Relaxed structures from a DFT study of a Si dangling bond (backed by two N and one O) near the interface of Si4O5N2 on Si(001)

They can include metastable forms and reference structures, such as a clean host or a free molecule. Learned potentials proposed many of the starting structures, and made any amorphous part.

A periodic cell (H11N44O108Si308, charge -1), relaxed in HSE06:
471
Lattice="11.5491 11.5491 0 -11.5491 11.5491 0 -0.5436 -0.5228 28.8671" pbc="T T T"
O -0.629 7.272 0.16
O -0.648 18.816 0.151
O -11.16 11.346 0.332
O -8.249 11.312 0.345
O 3.299 11.318 0.349
O 0.389 11.355 0.327
Si -1.255 11.42 0.51
Si 10.297 11.412 0.52
Si 2.206 3.546 0.636
Si -2.247 3.829 0.57
O 5.138 6.025 0.609
Si -6.604 11.248 0.61
Si 4.941 11.243 0.632
Si -2.262 15.37 0.567
O 5.151 17.577 0.615
Si -6.974 7.537 0.674
Si 4.572 7.536 0.676
Si 2.2 15.112 0.674
Si -6.375 14.824 0.792
Si 5.181 14.836 0.832
Si -2.07 7.44 0.995
Si 2.273 7.581 1.037
Si -2.087 18.983 0.989
Si 2.275 19.13 1.038
Si -9.704 11.346 1.137
Si 1.841 11.35 1.138
Si -1.987 13.333 1.829
Si 9.567 13.334 1.828
O -6 8.071 1.865
O 5.551 8.067 1.864
Si 1.804 5.51 2.029
Si -1.992 9.571 1.964
Si 9.553 9.563 1.967
Si -6.093 16.765 2.036
Si 1.798 17.071 2.049
Si -6.067 13.008 2.122
Si 5.483 13.005 2.139
Si 5.467 16.784 2.053
Si -2.166 5.511 2.226
Si -9.702 13.377 2.236
Si 1.844 13.375 2.248
Si -2.179 17.055 2.222
Si -6.014 9.668 2.288
Si 5.532 9.659 2.3
Si 1.815 9.419 2.393
Si 1.817 20.967 2.395
Si -3.973 13.265 3.264
Si 7.583 13.267 3.269
Si -0.186 1.858 3.419
Si -4.153 5.598 3.423
Si -0.142 5.551 3.428
Si -3.932 9.647 3.39
Si 7.617 9.644 3.396
Si -0.193 13.407 3.422
Si -4.166 17.14 3.416
Si -0.155 17.102 3.433
Si 3.648 5.553 3.515
Si -0.213 9.451 3.524
Si 3.65 17.109 3.525
Si -0.213 20.997 3.523
Si -7.844 13.271 3.631
Si 3.702 13.269 3.644
Si -7.856 9.568 3.746
Si 3.687 9.563 3.751
Si -4.049 7.606 4.708
Si 7.496 7.599 4.707
Si -4.054 15.192 4.74
Si 7.499 15.194 4.743
Si -0.192 7.491 4.815
Si -0.186 11.446 4.79
Si 11.365 11.445 4.787
Si -3.968 11.479 4.819
Si 7.584 11.479 4.822
Si -0.196 19.041 4.819
Si -0.169 3.7 4.866
Si 3.698 7.508 4.88
Si -7.849 15.229 4.923
Si 3.701 15.232 4.928
Si -0.173 15.25 4.869
Si 3.701 19.065 4.884
Si -7.906 11.449 5.057
Si 3.643 11.445 5.063
Si -2.141 7.529 6.139
Si -2.145 19.076 6.14
Si -2.133 3.697 6.169
Si 1.748 3.68 6.243
Si 1.735 7.53 6.191
Si -5.906 7.555 6.191
Si 5.64 7.552 6.189
Si -5.89 11.425 6.225
Si -2.074 11.442 6.195
Si 5.661 11.423 6.227
Si 9.478 11.441 6.195
Si -5.905 15.218 6.222
Si -2.137 15.246 6.169
Si 1.746 15.231 6.244
Si 5.647 15.22 6.224
Si 1.735 19.082 6.191
Si -9.881 11.434 6.256
Si 1.666 11.434 6.259
Si -2.128 5.628 7.546
Si -2.104 9.477 7.512
Si 1.709 9.474 7.538
Si 9.445 9.476 7.512
Si -2.13 17.176 7.547
Si 1.71 21.024 7.538
Si 1.723 1.778 7.618
Si -5.898 5.627 7.559
Si 1.746 5.627 7.584
Si -5.93 9.482 7.557
Si 5.62 9.479 7.556
Si -5.923 13.314 7.599
Si -2.097 13.339 7.576
Si 1.722 13.329 7.618
Si 5.628 13.314 7.599
Si 9.456 13.339 7.576
Si -5.9 17.174 7.559
Si 1.746 17.178 7.585
Si -0.193 5.633 8.931
Si 3.699 5.633 8.92
Si -7.899 9.498 8.873
Si -4.009 9.493 8.913
Si -0.191 9.487 8.905
Si 3.65 9.498 8.87
Si 7.541 9.489 8.913
Si -7.87 13.301 8.925
Si -4.014 13.309 8.949
Si 3.68 13.302 8.923
Si 7.538 13.307 8.948
Si -0.194 17.183 8.931
Si 3.7 17.185 8.921
Si -0.19 21.037 8.905
Si -0.185 1.779 8.964
Si -4.012 5.632 8.955
Si -0.187 13.329 8.963
Si -4.014 17.18 8.955
Si -0.172 -0.161 10.318
Si -4.021 3.682 10.278
Si -0.17 3.697 10.299
Si -7.887 7.602 10.258
Si -4.018 7.588 10.284
Si -0.174 7.591 10.276
Si 3.66 7.6 10.253
Si 7.535 7.584 10.286
Si -7.889 11.382 10.29
Si -4.025 11.391 10.326
Si -0.175 11.389 10.315
Si 3.662 11.382 10.286
Si 7.528 11.389 10.325
Si -7.863 15.226 10.264
Si -4.026 15.232 10.28
Si -0.174 15.247 10.298
Si 3.687 15.228 10.26
Si -0.17 19.141 10.276
Si -2.106 3.646 11.621
Si 1.775 3.66 11.641
Si -2.088 7.619 11.631
Si -5.966 7.672 11.613
Si 5.582 7.665 11.607
Si -5.95 15.232 11.631
Si -2.111 15.196 11.622
Si 1.774 15.213 11.634
Si 5.602 15.237 11.625
Si -2.081 19.164 11.633
Si 1.749 7.564 11.655
Si -9.784 11.382 11.695
Si -5.984 11.394 11.669
Si -2.093 11.399 11.687
Si 1.765 11.381 11.686
Si 5.569 11.392 11.663
Si 9.459 11.396 11.689
Si 1.75 19.118 11.659
Si -2.066 5.622 12.834
Si -6.009 5.7 12.838
Si 5.532 5.697 12.838
Si -2.063 17.17 12.84
Si 1.76 5.592 12.963
Si -5.985 13.312 13.027
Si 5.57 13.314 13.014
Si 1.76 17.143 12.96
Si -2.094 1.763 13.062
Si -9.741 9.469 13.093
Si -5.933 9.533 13.123
Si -2.108 9.504 13.085
Si 1.803 9.466 13.081
Si 5.62 9.527 13.111
Si 9.457 9.501 13.087
Si -9.793 13.307 13.069
Si -2.109 13.313 13.063
Si 1.75 13.309 13.056
Si -4.032 5.783 14.028
Si -4.038 17.331 14.021
Si -0.214 5.452 14.24
Si -0.207 16.996 14.247
Si 3.698 5.667 14.31
Si 3.7 17.231 14.3
Si -0.153 9.431 14.398
Si -4.072 13.274 14.393
Si -0.18 13.266 14.437
Si 7.487 13.282 14.378
Si 3.678 13.368 14.43
Si -0.144 20.981 14.417
Si -0.172 1.709 14.451
Si -7.831 9.478 14.546
Si 3.717 9.459 14.524
Si -3.999 9.646 14.533
Si 7.559 9.629 14.519
Si -7.871 13.363 14.455
Si -4.218 3.872 15.277
Si -4.231 15.422 15.266
Si -0.126 7.373 15.525
Si -0.121 18.915 15.535
Si 7.525 7.54 15.577
Si -4.019 7.551 15.576
Si 3.609 15.368 15.735
Si -0.267 3.63 15.82
Si 3.604 3.812 15.762
Si -11.693 11.323 15.84
Si -0.188 11.326 15.807
Si 3.74 11.454 15.807
Si -0.272 15.172 15.829
Si -7.806 7.476 15.866
Si 3.741 7.468 15.865
Si -7.796 11.464 15.855
Si 7.632 11.547 16.056
Si -3.956 11.553 16.099
Si -2.481 3.875 16.741
Si -2.502 15.401 16.735
Si -2.067 7.089 16.769
Si -5.922 15.98 16.805
Si 5.622 16.003 16.785
Si -2.071 18.615 16.764
Si -5.76 6.805 16.944
Si 5.783 6.783 16.944
Si 1.689 6.883 16.916
Si 1.698 18.435 16.928
Si 1.752 11.744 17.007
H 1.736 13.244 16.996
H -9.806 13.253 17.033
Si 1.682 4.382 17.067
Si -9.766 11.755 17.081
Si 1.702 15.93 17.053
Si 5.583 11.52 17.307
N -2.257 5.439 17.414
Si -5.995 11.543 17.417
N -2.266 16.965 17.414
Si -1.876 11.535 17.477
Si 9.699 11.524 17.479
O -3.286 14.261 17.693
O -3.249 2.764 17.757
O 1.39 7.851 18.216
O 5.365 10.126 18.203
O 1.415 19.396 18.234
O -6.257 10.136 18.277
O -5.479 15.482 18.331
O 6.042 15.504 18.327
N -1.803 7.654 18.401
O 9.457 10.238 18.438
N 5.649 12.905 18.418
N -1.798 19.184 18.394
O -1.284 1.122 18.536
O -5.246 6.987 18.495
O 6.291 6.974 18.495
O -2.077 10.253 18.45
O -1.291 12.683 18.529
N -5.925 12.878 18.544
O 1.996 15.27 18.535
O 1.881 3.74 18.552
Si -4.652 14.107 18.615
Si 6.903 14.153 18.591
Si -1.855 6.031 18.949
Si -1.858 17.562 18.945
Si 1.857 11.511 19.343
Si -2.17 8.96 19.414
Si -9.673 11.53 19.44
Si -2.178 20.491 19.399
O -0.424 5.486 19.463
Si 4.432 9.955 19.545
O -0.424 17.011 19.459
O -8.135 8.679 19.637
O 3.42 8.686 19.551
N 3.569 11.461 19.601
Si 1.813 8.389 19.674
Si -7.138 9.965 19.657
Si 1.81 19.938 19.701
N -7.994 11.455 19.82
Si 4.546 12.883 19.785
Si -4.408 7.087 19.884
N 1.072 13.047 19.924
Si -4.418 18.616 19.881
Si -0.652 1.334 20.043
N 1.068 1.511 19.984
N -3.749 8.688 20.023
N 7.787 8.674 19.998
N -10.377 9.998 20.048
N 1.197 10.008 20.034
Si -7.04 12.902 20.02
Si -0.651 12.888 20.026
Si 1.934 14.603 20.016
Si 1.969 3.081 20.051
N -3.067 5.945 20.127
O -3.978 13.847 20.052
O 7.407 13.864 20.09
N -3.066 17.49 20.126
N -8.026 14.198 20.536
N 3.492 14.086 20.566
O 1.35 7.136 20.673
O -1.168 9.05 20.739
O 1.346 18.662 20.679
O -1.195 20.58 20.732
Si 0.447 5.729 20.816
O 5.41 9.72 20.807
O 7.556 11.249 20.818
O -4.004 11.258 20.83
Si 0.441 17.264 20.813
O -1.398 2.496 20.899
H 6.134 6.847 20.93
H -5.411 6.855 20.925
O -6.125 9.694 20.881
O 10.609 11.548 20.898
O -0.914 11.562 20.901
O -1.303 14.081 20.908
O 1.327 4.342 20.976
O 1.332 15.861 20.952
Si 7.013 9.745 21.066
Si -4.523 9.76 21.103
Si -0.087 10.206 21.164
Si 7.051 12.74 21.225
Si -4.43 12.786 21.221
Si -0.119 21.739 21.165
N 5.372 12.721 21.332
N -6.072 12.945 21.423
Si -2.533 5.656 21.73
Si -2.534 17.202 21.728
N -0.804 5.901 22.027
N -0.799 17.437 22.026
H 2.907 12.077 22.076
Si 3.885 13.168 22.065
O -2.901 4.16 22.215
Si -6.97 14.373 22.209
O -2.873 15.705 22.211
Si -2.288 2.671 22.262
Si -2.219 14.237 22.263
O -3.43 13.186 22.43
O 7.989 13.219 22.445
O -3.469 6.679 22.569
O -4.2 9.263 22.623
O 7.311 9.261 22.594
O -3.463 18.236 22.561
O -11.059 10.332 22.666
O 0.554 10.365 22.658
Si -4.323 7.812 23.326
Si 7.217 7.812 23.314
O -5.912 7.436 23.373
O 5.63 7.441 23.37
O -7.722 13.485 23.48
O -1.387 2.423 23.569
O 3.958 13.587 23.641
O -1.315 14.024 23.581
H 1.318 4.81 23.684
Si -0.597 6.167 23.718
H 1.239 16.277 23.729
Si -0.601 17.714 23.717
O -0.767 7.746 24.09
Si -10.547 10.863 24.136
O -0.768 19.291 24.079
Si 1.012 10.877 24.154
N 0.844 5.455 24.302
O -8.325 8.067 24.348
O 3.223 8.087 24.343
O -9.041 11.419 24.29
H -4.575 16.014 24.268
N 0.843 17.002 24.31
H -4.468 4.369 24.351
O 2.512 11.488 24.363
O -1.909 5.536 24.456
O -1.914 17.086 24.45
O 0.048 0.524 24.621
O 0.049 12.078 24.621
Si -6.841 7.507 24.695
Si 4.702 7.509 24.691
Si -7.965 12.568 24.759
Si -1.057 1.642 24.939
N -3.728 7.741 24.931
Si 3.586 12.586 24.909
Si -1.051 13.206 24.943
N -3.729 19.299 24.917
N 0.882 9.472 25.122
N -4.459 16.505 25.146
N 0.872 21.013 25.121
N -4.432 4.942 25.181
Si -3.166 6.087 25.317
Si -3.183 17.631 25.3
O -6.932 6.021 25.378
O 4.594 6.035 25.386
Si -0.642 8.751 25.359
O -6.65 11.788 25.356
O 4.909 11.808 25.424
Si -0.647 20.292 25.353
Si -9.362 8.483 25.543
Si 2.192 8.479 25.55
O -1.763 9.902 25.475
O 9.78 9.894 25.471
O -2.337 12.459 25.589
O 9.214 12.451 25.612
N -6.179 8.61 25.835
N 5.367 8.618 25.831
Si 1.345 5.523 25.949
O -0.549 2.757 25.982
Si -4.499 8.83 26.042
Si 7.049 8.826 26.038
N -4.285 10.549 26.028
N 7.266 10.548 26.045
O -8.486 13.465 26.043
O -0.529 14.287 26.012
Si 1.334 17.082 25.961
O 3.047 13.503 26.129
Si -5.806 5.142 26.176
O 1.814 7.049 26.216
Si -5.825 16.688 26.156
O 1.798 18.606 26.216
Si -2.66 11.018 26.252
Si 8.897 11.006 26.264
O 2.46 4.43 26.366
O 2.466 16.007 26.391
Si -5.658 11.466 26.602
O -0.644 7.904 26.732
O -8.607 9.344 26.668
O 2.946 9.348 26.673
Si 5.919 11.459 26.661
O -0.666 19.44 26.722
N -6.459 15.216 26.777
N 5.097 15.225 26.807
N -2.672 6.164 26.939
Si -8.151 14.783 26.943
N -2.691 17.695 26.927
N 0 5.237 26.997
Si 3.402 14.837 27.014
N -0.009 16.782 27.005
Si -7.108 9.095 27.179
Si 4.445 9.091 27.184
Si -0.408 3.6 27.342
O -5.1 12.839 27.264
O 6.462 12.841 27.311
O -5.243 6.024 27.429
Si -1.081 6.5 27.422
Si -0.404 15.147 27.362
O -5.258 17.555 27.423
Si -1.103 18.039 27.414
O -4.099 8.379 27.557
O 7.443 8.364 27.55
O -2.332 11.032 27.848
Si -3.913 6.797 27.942
N -6.473 10.544 27.864
N 5.083 10.534 27.889
O 9.217 11.012 27.86
Si -5.487 14.288 27.901
Si 6.066 14.295 27.939
Si -3.93 18.328 27.933
O 0.685 2.821 28.225
O 0.703 14.387 28.245
O -1.685 3.591 28.301
O -7.17 7.901 28.252
O 4.38 7.896 28.253
O -1.68 15.131 28.318
O -4.132 3.417 28.511
H 1.216 7.291 28.546
O -4.133 14.947 28.489
H 1.205 18.833 28.551
N -8.371 14.503 28.68
N 3.182 14.541 28.732
